Relaxed point defects in Fe8Pt (I4/mmm)

Each is one defect in a periodic cell, named by the atoms that it adds and removes. Nearby atoms may have rearranged, and its site needn't be the most stable one. Unless it was free, the lattice is the bulk crystal's, which may come from another functional.

One interstitial Cl atom (ClFe64Pt8, net moment 180.9 μB), relaxed in r2SCAN with the lattice free:
73
Lattice="0 -8.7728 5.8846 8.7584 0 5.8846 -8.7584 0 5.8846" pbc="T T T"
Pt 0.015 -0.002 0.055
Fe 2.938 -0.002 2.896
Fe 0.037 -2.97 2.956
Fe -2.918 -0.002 3.023
Pt 0.034 -0.002 2.962
Fe -1.423 -4.39 4.408
Fe 1.459 -4.389 4.408
Fe -4.39 -1.466 4.408
Fe -1.468 -1.539 4.408
Fe 1.524 -1.514 4.408
Fe 4.289 -1.547 4.408
Cl 5.839 -0.002 4.408
Fe -5.834 -0.002 5.849
Fe -2.918 -0.002 5.793
Fe -2.856 -5.867 5.913
Fe 0.034 -5.812 5.891
Fe 0.037 -2.97 5.86
Fe -2.868 -2.912 5.854
Fe 2.87 -2.903 5.893
Pt 0.034 -0.002 5.854
Fe 2.938 -0.002 5.92
Fe 5.851 -0.002 6.461
Fe -4.426 -1.503 7.25
Fe -1.43 -1.585 7.26
Fe 1.514 -1.52 7.344
Fe 1.514 -7.256 7.356
Fe -1.43 -7.192 7.44
Pt -4.383 -4.388 7.35
Fe -1.419 -4.388 7.35
Fe 1.456 -4.388 7.35
Pt 4.375 -4.388 7.35
Fe 7.328 -1.585 7.44
Fe -7.244 -1.52 7.356
Fe 4.332 -1.503 7.451
Fe -2.907 -0.002 8.24
Fe -5.898 -5.878 8.843
Fe -2.868 -5.864 8.847
Fe 2.87 -5.874 8.808
Fe 5.903 -5.867 8.788
Fe 0.037 -5.806 8.841
Fe 0.034 -2.965 8.809
Fe -5.889 -2.903 8.808
Fe -2.856 -2.909 8.788
Fe 2.861 -2.899 8.843
Fe 5.89 -2.912 8.847
Pt 0.015 -0.002 8.761
Fe 2.925 -0.002 8.852
Fe -7.27 -7.287 10.293
Fe -4.39 -7.31 10.293
Fe 1.524 -7.262 10.293
Fe -1.468 -7.237 10.293
Fe 4.289 -7.229 10.293
Fe 7.377 -7.141 10.293
Pt -4.375 -4.379 10.293
Fe -1.423 -4.386 10.293
Fe 1.459 -4.387 10.293
Pt 4.384 -4.397 10.293
Fe -1.381 -1.635 10.293
Fe 1.489 -1.49 10.293
Fe -5.898 -5.878 11.742
Fe -2.868 -5.864 11.738
Fe 0.037 -5.806 11.744
Fe 2.861 -2.899 11.742
Fe 2.87 -5.874 11.778
Fe 0.034 -2.965 11.776
Fe -2.856 -2.909 11.797
Fe -4.426 -7.273 13.134
Fe -1.43 -7.192 13.145
Fe 1.514 -7.256 13.229
Fe -1.419 -4.388 13.235
Fe 1.456 -4.388 13.235
Fe 4.332 -7.273 13.336
Fe 0.034 -5.812 14.694
